Relaxed structures from a DFT study of N at the (11-22)[1-100] symmetric tilt grain boundary in hcp Ru

They can include metastable forms and reference structures, such as a clean host or a free molecule. Learned potentials proposed many of the starting structures, and made any amorphous part.

A periodic cell (NRu176), relaxed in r2SCAN with the first 24 atoms held:
177
Lattice="9.3673 5.0477 0 0 10.0955 0 0 0 25.3809" pbc="T T T"
Ru 0.763 2.331 0
Ru 1.579 4.855 0
Ru 6.263 4.855 0
Ru 0.763 7.378 0
Ru 5.446 7.378 0
Ru 1.579 9.902 0
Ru 6.263 9.902 0
Ru 5.446 12.426 0
Ru 3.11 3.063 1.249
Ru 3.916 5.587 1.249
Ru 8.599 5.587 1.249
Ru 3.11 8.111 1.249
Ru 7.793 8.111 1.249
Ru 3.916 10.635 1.249
Ru 8.599 10.635 1.249
Ru 7.793 13.159 1.249
Ru 3.11 3.063 24.132
Ru 3.916 5.587 24.132
Ru 8.599 5.587 24.132
Ru 3.11 8.111 24.132
Ru 7.793 8.111 24.132
Ru 3.916 10.635 24.132
Ru 8.599 10.635 24.132
Ru 7.793 13.159 24.132
Ru 1.579 1.249 2.319
Ru 0.763 3.771 2.321
Ru 5.447 3.771 2.322
Ru 1.579 6.296 2.317
Ru 6.263 6.296 2.319
Ru 0.762 8.819 2.321
Ru 5.446 8.819 2.321
Ru 6.263 11.344 2.319
Ru 3.119 4.496 3.501
Ru 7.801 4.495 3.5
Ru 3.908 7.019 3.5
Ru 8.591 7.019 3.499
Ru 3.119 9.543 3.502
Ru 7.803 9.544 3.501
Ru 3.907 12.066 3.5
Ru 8.591 12.067 3.499
Ru 1.561 2.692 4.615
Ru 0.783 5.219 4.618
Ru 5.466 5.216 4.619
Ru 1.562 7.739 4.614
Ru 6.245 7.739 4.616
Ru 0.783 10.263 4.617
Ru 5.467 10.264 4.618
Ru 6.244 12.786 4.617
Ru 3.907 3.43 5.776
Ru 3.122 5.955 5.775
Ru 7.806 5.954 5.776
Ru 3.906 8.477 5.775
Ru 8.589 8.477 5.773
Ru 3.124 11.003 5.776
Ru 7.806 11.002 5.775
Ru 8.588 13.526 5.77
Ru 0.781 1.621 6.889
Ru 1.565 4.141 6.895
Ru 6.247 4.14 6.898
Ru 0.779 6.66 6.894
Ru 5.464 6.666 6.9
Ru 1.565 9.185 6.891
Ru 6.247 9.188 6.897
Ru 5.465 11.714 6.9
Ru 7.805 7.407 8.046
Ru 3.127 2.358 8.051
Ru 3.9 4.879 8.055
Ru 8.585 4.875 8.053
Ru 3.126 7.404 8.058
Ru 3.907 9.926 8.055
Ru 8.585 9.928 8.053
Ru 7.81 12.451 8.059
Ru 1.571 10.645 9.143
Ru 0.79 3.083 9.171
Ru 5.461 3.077 9.18
Ru 1.567 5.601 9.179
Ru 6.249 5.598 9.176
Ru 0.778 8.122 9.168
Ru 5.462 8.127 9.176
Ru 6.255 10.646 9.175
Ru 8.578 6.342 10.285
Ru 7.781 13.88 10.347
Ru 3.121 3.821 10.357
Ru 3.919 6.328 10.359
Ru 3.103 8.838 10.357
Ru 7.789 8.853 10.364
Ru 3.919 11.38 10.353
Ru 8.603 11.36 10.363
Ru 1.599 1.965 11.372
Ru 0.772 4.52 11.432
Ru 5.458 4.511 11.435
Ru 1.575 7.032 11.44
Ru 6.248 7.041 11.431
Ru 0.792 9.524 11.392
Ru 5.445 9.562 11.43
Ru 6.255 12.079 11.44
N 0.384 1.016 12.69
Ru 3.93 2.716 12.693
Ru 3.119 5.234 12.691
Ru 7.75 5.228 12.691
Ru 8.542 7.71 12.694
Ru 3.93 7.757 12.692
Ru 3.154 10.282 12.691
Ru 7.782 10.294 12.691
Ru 8.596 12.8 12.692
Ru 0.774 4.519 13.948
Ru 5.459 4.511 13.946
Ru 1.577 7.035 13.942
Ru 6.257 12.08 13.942
Ru 1.602 1.967 14.008
Ru 6.25 7.043 13.951
Ru 0.792 9.527 13.99
Ru 5.444 9.561 13.951
Ru 3.121 3.82 15.028
Ru 3.92 6.327 15.023
Ru 3.103 8.837 15.027
Ru 7.789 8.853 15.02
Ru 3.921 11.379 15.029
Ru 8.605 11.359 15.017
Ru 7.781 13.879 15.036
Ru 8.578 6.342 15.097
Ru 0.788 3.082 16.211
Ru 5.46 3.076 16.203
Ru 1.567 5.601 16.202
Ru 6.249 5.598 16.206
Ru 0.777 8.122 16.214
Ru 5.461 8.127 16.207
Ru 1.571 10.645 16.239
Ru 6.254 10.645 16.206
Ru 3.127 2.358 17.329
Ru 3.902 4.881 17.326
Ru 8.586 4.876 17.328
Ru 3.125 7.405 17.323
Ru 7.804 7.408 17.335
Ru 3.908 9.928 17.327
Ru 8.587 9.93 17.327
Ru 7.81 12.452 17.321
Ru 0.781 1.622 18.494
Ru 1.566 4.142 18.487
Ru 6.247 4.142 18.484
Ru 0.78 6.66 18.489
Ru 5.463 6.667 18.482
Ru 1.565 9.187 18.49
Ru 6.247 9.191 18.485
Ru 5.465 11.715 18.482
Ru 3.907 3.43 19.605
Ru 3.122 5.954 19.606
Ru 7.806 5.953 19.605
Ru 3.907 8.477 19.606
Ru 8.59 8.477 19.607
Ru 3.124 11.003 19.605
Ru 7.807 11.002 19.606
Ru 8.589 13.525 19.61
Ru 1.562 2.692 20.767
Ru 0.782 5.218 20.765
Ru 5.465 5.215 20.764
Ru 1.563 7.738 20.769
Ru 6.247 7.739 20.766
Ru 0.782 10.261 20.765
Ru 5.466 10.264 20.764
Ru 6.246 12.786 20.765
Ru 3.12 4.497 21.88
Ru 7.802 4.496 21.88
Ru 3.91 7.02 21.881
Ru 8.592 7.021 21.881
Ru 3.12 9.544 21.88
Ru 7.803 9.545 21.88
Ru 3.909 12.068 21.881
Ru 8.592 12.068 21.881
Ru 1.58 1.25 23.061
Ru 0.762 3.772 23.061
Ru 5.446 3.773 23.059
Ru 1.58 6.298 23.062
Ru 6.264 6.298 23.061
Ru 0.762 8.821 23.06
Ru 5.446 8.821 23.059
Ru 6.263 11.346 23.061

A periodic cell (NRu176), relaxed in r2SCAN with the first 24 atoms held:
177
Lattice="9.3673 5.0477 0 0 10.0955 0 0 0 25.3809" pbc="T T T"
Ru 0.763 2.331 0
Ru 1.579 4.855 0
Ru 6.263 4.855 0
Ru 0.763 7.378 0
Ru 5.446 7.378 0
Ru 1.579 9.902 0
Ru 6.263 9.902 0
Ru 5.446 12.426 0
Ru 3.11 3.063 1.249
Ru 3.916 5.587 1.249
Ru 8.599 5.587 1.249
Ru 3.11 8.111 1.249
Ru 7.793 8.111 1.249
Ru 3.916 10.635 1.249
Ru 8.599 10.635 1.249
Ru 7.793 13.159 1.249
Ru 3.11 3.063 24.132
Ru 3.916 5.587 24.132
Ru 8.599 5.587 24.132
Ru 3.11 8.111 24.132
Ru 7.793 8.111 24.132
Ru 3.916 10.635 24.132
Ru 8.599 10.635 24.132
Ru 7.793 13.159 24.132
Ru 1.579 1.249 2.318
Ru 0.762 3.771 2.32
Ru 5.446 3.771 2.321
Ru 1.58 6.296 2.317
Ru 6.263 6.296 2.318
Ru 0.762 8.819 2.321
Ru 5.446 8.819 2.321
Ru 6.263 11.345 2.318
Ru 3.119 4.496 3.499
Ru 7.802 4.495 3.5
Ru 3.908 7.019 3.498
Ru 8.591 7.018 3.499
Ru 3.118 9.543 3.5
Ru 7.801 9.544 3.499
Ru 3.906 12.066 3.499
Ru 8.59 12.066 3.499
Ru 1.561 2.693 4.614
Ru 0.783 5.218 4.615
Ru 5.466 5.218 4.617
Ru 1.562 7.738 4.614
Ru 6.245 7.739 4.616
Ru 0.782 10.261 4.617
Ru 5.466 10.263 4.617
Ru 6.244 12.786 4.616
Ru 3.906 3.43 5.772
Ru 3.122 5.957 5.771
Ru 7.804 5.952 5.776
Ru 3.905 8.475 5.773
Ru 8.589 8.476 5.772
Ru 3.121 11.002 5.775
Ru 7.805 11.002 5.772
Ru 8.588 13.525 5.771
Ru 0.783 1.617 6.894
Ru 1.565 4.138 6.893
Ru 6.246 4.14 6.896
Ru 0.778 6.659 6.889
Ru 5.463 6.664 6.896
Ru 1.565 9.188 6.892
Ru 6.247 9.187 6.895
Ru 5.464 11.715 6.896
Ru 3.123 2.354 8.046
Ru 8.585 9.928 8.048
Ru 3.9 4.877 8.053
Ru 8.587 4.879 8.055
Ru 3.123 7.407 8.059
Ru 7.806 7.405 8.051
Ru 3.901 9.926 8.053
Ru 7.808 12.453 8.051
Ru 0.769 3.076 9.155
Ru 5.459 3.079 9.168
Ru 1.565 5.597 9.169
Ru 6.252 5.602 9.171
Ru 0.788 8.114 9.155
Ru 5.459 8.125 9.178
Ru 1.562 10.646 9.169
Ru 6.257 10.649 9.172
Ru 8.577 6.338 10.338
Ru 3.939 11.384 10.318
Ru 3.128 3.812 10.354
Ru 3.924 6.321 10.361
Ru 3.115 8.833 10.35
Ru 7.802 8.841 10.35
Ru 8.603 11.353 10.358
Ru 7.779 13.889 10.354
Ru 1.564 2.063 11.365
Ru 0.775 4.516 11.44
Ru 5.466 4.517 11.432
Ru 1.578 7.015 11.434
Ru 6.266 7.038 11.435
Ru 0.678 9.448 11.392
Ru 5.471 9.547 11.411
Ru 6.256 12.074 11.431
Ru 3.977 2.761 12.693
Ru 3.129 5.244 12.691
Ru 7.77 5.213 12.691
Ru 3.943 7.765 12.691
Ru 8.587 7.773 12.692
Ru 3.351 10.343 12.691
Ru 7.776 10.28 12.691
N 1.477 10.684 12.69
Ru 8.571 12.761 12.692
Ru 0.775 4.515 13.942
Ru 5.465 4.517 13.949
Ru 1.579 7.016 13.948
Ru 6.269 7.039 13.947
Ru 1.567 2.063 14.017
Ru 0.679 9.449 13.989
Ru 5.471 9.545 13.97
Ru 6.258 12.075 13.951
Ru 3.128 3.811 15.03
Ru 3.925 6.32 15.021
Ru 8.578 6.338 15.044
Ru 3.115 8.833 15.034
Ru 7.802 8.84 15.034
Ru 8.605 11.352 15.023
Ru 7.78 13.888 15.029
Ru 3.941 11.384 15.063
Ru 0.768 3.074 16.226
Ru 5.458 3.078 16.215
Ru 1.565 5.597 16.213
Ru 6.252 5.602 16.21
Ru 0.786 8.113 16.226
Ru 5.458 8.124 16.205
Ru 1.562 10.645 16.213
Ru 6.257 10.648 16.209
Ru 3.123 2.354 17.335
Ru 3.902 4.879 17.328
Ru 8.588 4.88 17.326
Ru 3.122 7.408 17.322
Ru 7.805 7.406 17.33
Ru 3.903 9.928 17.328
Ru 8.587 9.93 17.333
Ru 7.807 12.453 17.33
Ru 0.784 1.617 18.489
Ru 1.565 4.14 18.488
Ru 6.246 4.142 18.486
Ru 0.778 6.66 18.494
Ru 5.463 6.665 18.486
Ru 1.565 9.19 18.488
Ru 6.248 9.189 18.487
Ru 5.464 11.716 18.487
Ru 3.906 3.43 19.609
Ru 3.121 5.956 19.61
Ru 7.804 5.951 19.606
Ru 3.906 8.475 19.607
Ru 8.59 8.476 19.609
Ru 3.122 11.001 19.606
Ru 7.805 11.002 19.609
Ru 8.589 13.524 19.609
Ru 1.562 2.693 20.768
Ru 0.782 5.217 20.767
Ru 5.466 5.217 20.765
Ru 1.563 7.738 20.769
Ru 6.247 7.739 20.766
Ru 0.782 10.26 20.765
Ru 5.465 10.262 20.765
Ru 6.245 12.786 20.767
Ru 3.119 4.497 21.882
Ru 7.802 4.496 21.881
Ru 3.91 7.02 21.882
Ru 8.592 7.02 21.882
Ru 3.119 9.543 21.881
Ru 7.802 9.545 21.881
Ru 3.908 12.067 21.881
Ru 8.592 12.067 21.882
Ru 1.579 1.251 23.062
Ru 0.762 3.772 23.061
Ru 5.446 3.773 23.061
Ru 1.58 6.298 23.062
Ru 6.264 6.298 23.062
Ru 0.762 8.821 23.061
Ru 5.446 8.821 23.06
Ru 6.263 11.346 23.062

A periodic cell (NRu176), relaxed in r2SCAN with the first 24 atoms held:
177
Lattice="9.3673 5.0477 0 0 10.0955 0 0 0 25.3809" pbc="T T T"
Ru 0.763 2.331 0
Ru 1.579 4.855 0
Ru 6.263 4.855 0
Ru 0.763 7.378 0
Ru 5.446 7.378 0
Ru 1.579 9.902 0
Ru 6.263 9.902 0
Ru 5.446 12.426 0
Ru 3.11 3.063 1.249
Ru 3.916 5.587 1.249
Ru 8.599 5.587 1.249
Ru 3.11 8.111 1.249
Ru 7.793 8.111 1.249
Ru 3.916 10.635 1.249
Ru 8.599 10.635 1.249
Ru 7.793 13.159 1.249
Ru 3.11 3.063 24.132
Ru 3.916 5.587 24.132
Ru 8.599 5.587 24.132
Ru 3.11 8.111 24.132
Ru 7.793 8.111 24.132
Ru 3.916 10.635 24.132
Ru 8.599 10.635 24.132
Ru 7.793 13.159 24.132
Ru 1.578 1.248 2.319
Ru 0.763 3.77 2.321
Ru 5.447 3.77 2.321
Ru 1.578 6.297 2.316
Ru 6.263 6.296 2.317
Ru 0.762 8.818 2.322
Ru 5.446 8.82 2.321
Ru 6.264 11.344 2.317
Ru 3.118 4.494 3.498
Ru 7.802 4.495 3.501
Ru 3.905 7.018 3.499
Ru 8.591 7.018 3.499
Ru 3.118 9.546 3.497
Ru 7.802 9.544 3.501
Ru 3.908 12.064 3.499
Ru 8.591 12.065 3.499
Ru 1.559 2.691 4.616
Ru 0.78 5.216 4.617
Ru 5.464 5.217 4.612
Ru 1.563 7.739 4.615
Ru 6.244 7.739 4.614
Ru 0.782 10.264 4.618
Ru 5.464 10.259 4.612
Ru 6.242 12.786 4.617
Ru 3.906 3.431 5.768
Ru 3.119 5.954 5.772
Ru 7.807 5.958 5.771
Ru 3.905 8.47 5.769
Ru 8.587 8.478 5.776
Ru 3.126 10.999 5.772
Ru 7.806 11.003 5.774
Ru 8.591 13.526 5.777
Ru 0.774 1.617 6.902
Ru 1.561 4.144 6.89
Ru 6.254 4.153 6.877
Ru 0.782 6.664 6.893
Ru 5.465 6.661 6.9
Ru 1.562 9.185 6.896
Ru 6.241 9.188 6.896
Ru 5.467 11.72 6.91
Ru 3.102 2.355 8.015
Ru 3.899 4.886 8.046
Ru 8.579 4.879 8.049
Ru 3.125 7.4 8.057
Ru 7.805 7.404 8.056
Ru 3.901 9.925 8.064
Ru 8.591 9.921 8.058
Ru 7.8 12.45 8.061
Ru 5.5 3.054 9.108
Ru 0.787 3.076 9.187
Ru 1.564 5.614 9.163
Ru 6.257 5.61 9.178
Ru 0.776 8.119 9.18
Ru 5.463 8.112 9.185
Ru 1.575 10.642 9.179
Ru 6.272 10.608 9.162
Ru 3 3.821 10.345
Ru 3.843 11.258 10.289
Ru 7.837 13.909 10.348
Ru 3.926 6.318 10.37
Ru 8.609 6.321 10.352
Ru 3.102 8.799 10.373
Ru 7.796 8.847 10.363
Ru 8.607 11.37 10.372
N 4.66 2.851 10.968
Ru 0.774 4.503 11.437
Ru 1.569 7.023 11.449
Ru 6.269 7.053 11.441
Ru 0.763 9.549 11.448
Ru 1.521 1.949 11.459
Ru 5.517 4.568 11.536
Ru 5.455 9.539 11.452
Ru 6.379 12.064 11.472
Ru 7.804 5.242 12.69
Ru 3.084 5.257 12.725
Ru 3.917 7.753 12.698
Ru 8.614 7.762 12.701
Ru 3.089 10.26 12.705
Ru 7.795 10.275 12.726
Ru 8.61 12.797 12.688
Ru 3.876 2.699 12.822
Ru 6.261 7.034 13.949
Ru 5.452 9.55 13.943
Ru 1.595 1.994 13.961
Ru 0.764 4.513 13.95
Ru 5.47 4.533 13.998
Ru 1.573 7.034 13.956
Ru 0.776 9.56 13.954
Ru 6.275 12.082 13.991
Ru 3.919 6.33 15.037
Ru 8.598 6.315 15.026
Ru 3.107 8.848 15.029
Ru 7.79 8.837 15.026
Ru 3.927 11.366 15.028
Ru 8.611 11.371 15.034
Ru 7.796 13.899 15.037
Ru 3.108 3.81 15.052
Ru 0.774 3.077 16.206
Ru 5.464 3.082 16.219
Ru 1.565 5.604 16.213
Ru 6.259 5.605 16.222
Ru 0.779 8.129 16.209
Ru 5.461 8.125 16.208
Ru 1.567 10.649 16.212
Ru 6.247 10.647 16.212
Ru 3.126 2.357 17.329
Ru 3.904 4.88 17.332
Ru 8.591 4.883 17.328
Ru 3.124 7.405 17.329
Ru 7.81 7.41 17.33
Ru 3.905 9.926 17.335
Ru 8.588 9.93 17.327
Ru 7.809 12.453 17.326
Ru 0.78 1.62 18.486
Ru 1.563 4.143 18.487
Ru 6.248 4.144 18.49
Ru 0.779 6.667 18.486
Ru 5.463 6.67 18.489
Ru 1.564 9.191 18.487
Ru 6.249 9.19 18.488
Ru 5.464 11.712 18.489
Ru 3.907 3.431 19.608
Ru 3.122 5.956 19.608
Ru 7.807 5.957 19.607
Ru 3.906 8.478 19.608
Ru 8.591 8.479 19.608
Ru 3.122 11.001 19.608
Ru 7.807 11.002 19.606
Ru 8.59 13.526 19.607
Ru 1.563 2.692 20.766
Ru 0.781 5.216 20.765
Ru 5.465 5.217 20.766
Ru 1.562 7.741 20.768
Ru 6.247 7.741 20.769
Ru 0.781 10.265 20.765
Ru 5.465 10.264 20.765
Ru 6.247 12.787 20.767
Ru 3.12 4.498 21.88
Ru 7.803 4.498 21.88
Ru 3.908 7.021 21.882
Ru 8.593 7.021 21.882
Ru 3.12 9.545 21.882
Ru 7.803 9.545 21.881
Ru 3.909 12.067 21.881
Ru 8.592 12.069 21.881
Ru 1.58 1.251 23.062
Ru 0.762 3.773 23.059
Ru 5.446 3.773 23.06
Ru 1.58 6.298 23.062
Ru 6.263 6.298 23.061
Ru 0.762 8.821 23.06
Ru 5.446 8.82 23.061
Ru 6.263 11.346 23.061

A periodic cell (NRu176), relaxed in r2SCAN with the first 24 atoms held:
177
Lattice="9.3673 5.0477 0 0 10.0955 0 0 0 25.3809" pbc="T T T"
Ru 0.763 2.331 0
Ru 1.579 4.855 0
Ru 6.263 4.855 0
Ru 0.763 7.378 0
Ru 5.446 7.378 0
Ru 1.579 9.902 0
Ru 6.263 9.902 0
Ru 5.446 12.426 0
Ru 3.11 3.063 1.249
Ru 3.916 5.587 1.249
Ru 8.599 5.587 1.249
Ru 3.11 8.111 1.249
Ru 7.793 8.111 1.249
Ru 3.916 10.635 1.249
Ru 8.599 10.635 1.249
Ru 7.793 13.159 1.249
Ru 3.11 3.063 24.132
Ru 3.916 5.587 24.132
Ru 8.599 5.587 24.132
Ru 3.11 8.111 24.132
Ru 7.793 8.111 24.132
Ru 3.916 10.635 24.132
Ru 8.599 10.635 24.132
Ru 7.793 13.159 24.132
Ru 1.581 1.245 2.313
Ru 0.763 3.77 2.322
Ru 5.448 3.773 2.323
Ru 1.58 6.297 2.315
Ru 6.265 6.297 2.32
Ru 0.763 8.821 2.32
Ru 5.446 8.822 2.32
Ru 6.261 11.347 2.319
Ru 3.118 4.499 3.495
Ru 7.805 4.497 3.504
Ru 3.908 7.019 3.497
Ru 8.589 7.021 3.499
Ru 3.117 9.539 3.498
Ru 7.798 9.546 3.503
Ru 3.903 12.065 3.499
Ru 8.589 12.071 3.496
Ru 1.555 2.698 4.625
Ru 0.777 5.229 4.604
Ru 5.467 5.222 4.613
Ru 1.559 7.736 4.619
Ru 6.24 7.741 4.612
Ru 0.788 10.263 4.618
Ru 5.466 10.264 4.618
Ru 6.25 12.788 4.621
Ru 3.928 3.431 5.735
Ru 3.125 5.965 5.77
Ru 7.799 5.956 5.782
Ru 3.904 8.476 5.781
Ru 8.596 8.48 5.782
Ru 3.123 11.002 5.788
Ru 7.809 11.008 5.774
Ru 8.592 13.528 5.776
Ru 1.517 4.116 6.823
Ru 0.757 1.581 6.886
Ru 6.238 4.148 6.911
Ru 0.772 6.676 6.9
Ru 5.468 6.686 6.891
Ru 1.558 9.18 6.911
Ru 6.247 9.191 6.903
Ru 5.457 11.712 6.908
Ru 3.194 2.271 7.996
Ru 4.014 4.902 8.053
Ru 8.579 4.878 8.07
Ru 3.124 7.41 8.069
Ru 7.807 7.408 8.077
Ru 3.91 9.898 8.074
Ru 8.538 9.949 8.053
Ru 7.803 12.459 8.061
N 2.353 3.952 8.675
Ru 0.651 3.056 9.22
Ru 5.506 3.059 9.213
Ru 6.245 5.596 9.186
Ru 5.465 8.126 9.194
Ru 0.766 8.151 9.19
Ru 1.562 10.64 9.195
Ru 6.252 10.642 9.202
Ru 1.497 5.682 9.255
Ru 8.599 6.306 10.394
Ru 3.944 6.366 10.4
Ru 7.794 8.841 10.377
Ru 3.109 8.861 10.375
Ru 3.926 11.359 10.389
Ru 8.61 11.366 10.383
Ru 7.787 13.89 10.386
Ru 3.157 3.82 10.496
Ru 1.578 7.042 11.449
Ru 1.561 1.968 11.475
Ru 0.744 4.516 11.508
Ru 5.446 4.509 11.456
Ru 6.262 7.027 11.457
Ru 0.767 9.554 11.458
Ru 5.443 9.557 11.463
Ru 6.248 12.067 11.467
Ru 3.93 2.701 12.732
Ru 3.111 5.237 12.706
Ru 7.799 5.239 12.716
Ru 3.919 7.762 12.715
Ru 8.607 7.758 12.722
Ru 3.108 10.286 12.706
Ru 7.785 10.284 12.708
Ru 8.606 12.809 12.712
Ru 1.581 1.978 13.962
Ru 0.769 4.505 13.974
Ru 5.461 4.508 13.961
Ru 1.577 7.029 13.964
Ru 6.263 7.029 13.955
Ru 0.771 9.553 13.958
Ru 5.454 9.554 13.959
Ru 6.263 12.079 13.958
Ru 3.107 3.792 15.036
Ru 3.926 6.322 15.035
Ru 8.61 6.321 15.036
Ru 3.105 8.839 15.035
Ru 7.789 8.843 15.033
Ru 3.924 11.361 15.046
Ru 8.608 11.371 15.034
Ru 7.79 13.889 15.031
Ru 0.781 3.071 16.215
Ru 5.463 3.074 16.213
Ru 1.568 5.597 16.216
Ru 6.252 5.596 16.212
Ru 0.779 8.121 16.213
Ru 5.463 8.12 16.211
Ru 1.569 10.642 16.214
Ru 6.252 10.643 16.212
Ru 3.124 2.354 17.328
Ru 3.906 4.877 17.329
Ru 8.588 4.876 17.329
Ru 3.125 7.401 17.328
Ru 7.808 7.4 17.327
Ru 3.906 9.924 17.328
Ru 8.59 9.926 17.331
Ru 7.808 12.449 17.327
Ru 0.781 1.616 18.488
Ru 1.565 4.14 18.488
Ru 6.248 4.14 18.488
Ru 0.781 6.664 18.488
Ru 5.465 6.665 18.487
Ru 1.565 9.187 18.489
Ru 6.248 9.188 18.487
Ru 5.464 11.711 18.487
Ru 3.907 3.428 19.608
Ru 3.123 5.952 19.607
Ru 7.807 5.952 19.607
Ru 3.907 8.475 19.608
Ru 8.59 8.476 19.607
Ru 3.123 10.999 19.607
Ru 7.806 11 19.606
Ru 8.59 13.524 19.608
Ru 1.563 2.69 20.767
Ru 0.782 5.215 20.766
Ru 5.465 5.215 20.766
Ru 1.563 7.738 20.767
Ru 6.247 7.738 20.767
Ru 0.781 10.262 20.766
Ru 5.466 10.262 20.766
Ru 6.247 12.786 20.767
Ru 3.119 4.496 21.881
Ru 7.803 4.496 21.881
Ru 3.909 7.019 21.882
Ru 8.592 7.019 21.882
Ru 3.12 9.544 21.881
Ru 7.804 9.544 21.881
Ru 3.909 12.066 21.882
Ru 8.592 12.067 21.881
Ru 1.581 1.25 23.061
Ru 0.762 3.772 23.06
Ru 5.446 3.772 23.061
Ru 1.58 6.297 23.062
Ru 6.264 6.298 23.061
Ru 0.762 8.82 23.06
Ru 5.446 8.82 23.06
Ru 6.264 11.346 23.061

A periodic cell (NRu176), relaxed in r2SCAN with the first 24 atoms held:
177
Lattice="9.3673 5.0477 0 0 10.0955 0 0 0 25.3809" pbc="T T T"
Ru 0.763 2.331 0
Ru 1.579 4.855 0
Ru 6.263 4.855 0
Ru 0.763 7.378 0
Ru 5.446 7.378 0
Ru 1.579 9.902 0
Ru 6.263 9.902 0
Ru 5.446 12.426 0
Ru 3.11 3.063 1.249
Ru 3.916 5.587 1.249
Ru 8.599 5.587 1.249
Ru 3.11 8.111 1.249
Ru 7.793 8.111 1.249
Ru 3.916 10.635 1.249
Ru 8.599 10.635 1.249
Ru 7.793 13.159 1.249
Ru 3.11 3.063 24.132
Ru 3.916 5.587 24.132
Ru 8.599 5.587 24.132
Ru 3.11 8.111 24.132
Ru 7.793 8.111 24.132
Ru 3.916 10.635 24.132
Ru 8.599 10.635 24.132
Ru 7.793 13.159 24.132
Ru 1.578 1.249 2.318
Ru 0.762 3.771 2.321
Ru 5.445 3.772 2.32
Ru 1.578 6.296 2.318
Ru 6.262 6.297 2.318
Ru 0.761 8.819 2.321
Ru 5.445 8.819 2.322
Ru 6.262 11.344 2.318
Ru 3.116 4.496 3.5
Ru 7.8 4.496 3.5
Ru 3.905 7.018 3.499
Ru 8.589 7.018 3.499
Ru 3.116 9.543 3.5
Ru 7.8 9.543 3.5
Ru 3.905 12.067 3.498
Ru 8.588 12.066 3.499
Ru 1.559 2.692 4.615
Ru 0.779 5.217 4.616
Ru 5.463 5.217 4.615
Ru 1.559 7.739 4.615
Ru 6.243 7.739 4.615
Ru 0.78 10.264 4.617
Ru 5.463 10.264 4.616
Ru 6.242 12.787 4.614
Ru 3.902 3.43 5.773
Ru 3.118 5.954 5.774
Ru 7.802 5.955 5.774
Ru 3.903 8.476 5.773
Ru 8.585 8.478 5.773
Ru 3.119 11.003 5.774
Ru 7.802 11.003 5.775
Ru 8.587 13.526 5.772
Ru 0.775 1.617 6.894
Ru 1.558 4.14 6.894
Ru 6.243 4.139 6.893
Ru 0.776 6.666 6.895
Ru 5.46 6.662 6.895
Ru 1.559 9.187 6.894
Ru 6.242 9.188 6.892
Ru 5.459 11.712 6.893
Ru 7.805 12.458 8.049
Ru 3.119 2.354 8.052
Ru 3.898 4.876 8.051
Ru 8.581 4.878 8.053
Ru 3.119 7.402 8.051
Ru 7.802 7.403 8.054
Ru 3.897 9.926 8.05
Ru 8.582 9.926 8.053
Ru 0.77 3.078 9.171
Ru 5.457 3.077 9.169
Ru 1.56 5.598 9.169
Ru 6.244 5.596 9.173
Ru 0.771 8.12 9.17
Ru 5.459 8.121 9.166
Ru 1.56 10.65 9.169
Ru 6.249 10.65 9.164
Ru 3.095 3.801 10.348
Ru 3.92 6.32 10.349
Ru 3.103 8.847 10.344
Ru 7.79 8.843 10.349
Ru 3.913 11.382 10.339
Ru 8.603 6.318 10.35
Ru 8.599 11.364 10.352
Ru 7.785 13.895 10.352
Ru 1.556 1.985 11.423
Ru 0.766 4.507 11.43
Ru 5.45 4.502 11.429
Ru 1.575 7.029 11.416
Ru 6.251 7.03 11.422
Ru 0.762 9.552 11.424
Ru 5.426 9.564 11.388
Ru 6.252 12.077 11.417
Ru 3.084 10.277 12.622
Ru 3.921 2.709 12.679
Ru 3.109 5.24 12.675
Ru 7.786 5.233 12.664
Ru 3.919 7.75 12.655
Ru 8.602 7.757 12.673
Ru 7.799 10.286 12.674
Ru 8.614 12.809 12.677
Ru 5.575 9.494 13.823
Ru 1.588 1.986 13.931
Ru 0.773 4.502 13.931
Ru 5.458 4.513 13.931
Ru 1.573 7.014 13.904
Ru 6.284 7.003 13.922
Ru 0.775 9.546 13.933
Ru 6.293 12.111 13.909
Ru 3.887 11.469 14.909
Ru 3.104 3.82 15.017
Ru 3.92 6.305 15.004
Ru 8.618 6.314 15.001
Ru 2.991 8.823 14.991
Ru 7.849 8.817 15.003
Ru 8.6 11.363 15.021
Ru 7.8 13.89 15.006
N 4.664 9.752 15.572
Ru 0.784 3.075 16.204
Ru 5.469 3.086 16.197
Ru 1.568 5.598 16.198
Ru 6.266 5.572 16.193
Ru 0.786 8.123 16.185
Ru 5.522 8.051 16.249
Ru 1.531 10.663 16.206
Ru 6.356 10.673 16.199
Ru 3.124 2.367 17.323
Ru 3.906 4.872 17.312
Ru 8.597 4.88 17.321
Ru 3.11 7.365 17.335
Ru 7.809 7.402 17.314
Ru 8.588 9.932 17.314
Ru 7.817 12.469 17.333
Ru 3.852 9.901 17.421
Ru 0.788 1.624 18.486
Ru 1.572 4.142 18.482
Ru 6.251 4.139 18.48
Ru 0.78 6.666 18.479
Ru 5.472 6.663 18.471
Ru 1.578 9.191 18.48
Ru 6.272 9.188 18.521
Ru 5.471 11.723 18.49
Ru 3.908 3.426 19.605
Ru 3.131 5.954 19.605
Ru 7.809 5.952 19.605
Ru 3.908 8.484 19.599
Ru 8.599 8.477 19.602
Ru 3.118 11.018 19.628
Ru 7.812 11.003 19.608
Ru 8.589 13.524 19.609
Ru 1.563 2.695 20.77
Ru 0.786 5.218 20.761
Ru 5.466 5.21 20.767
Ru 1.564 7.741 20.768
Ru 6.246 7.736 20.767
Ru 0.781 10.263 20.762
Ru 5.469 10.265 20.771
Ru 6.25 12.786 20.767
Ru 3.121 4.498 21.88
Ru 7.803 4.498 21.88
Ru 3.912 7.016 21.887
Ru 8.593 7.02 21.881
Ru 3.122 9.543 21.881
Ru 7.807 9.545 21.878
Ru 3.914 12.068 21.886
Ru 8.597 12.067 21.88
Ru 1.58 1.251 23.061
Ru 0.763 3.773 23.06
Ru 5.449 3.774 23.059
Ru 1.581 6.298 23.06
Ru 6.264 6.3 23.063
Ru 0.763 8.821 23.059
Ru 5.447 8.819 23.059
Ru 6.265 11.344 23.063
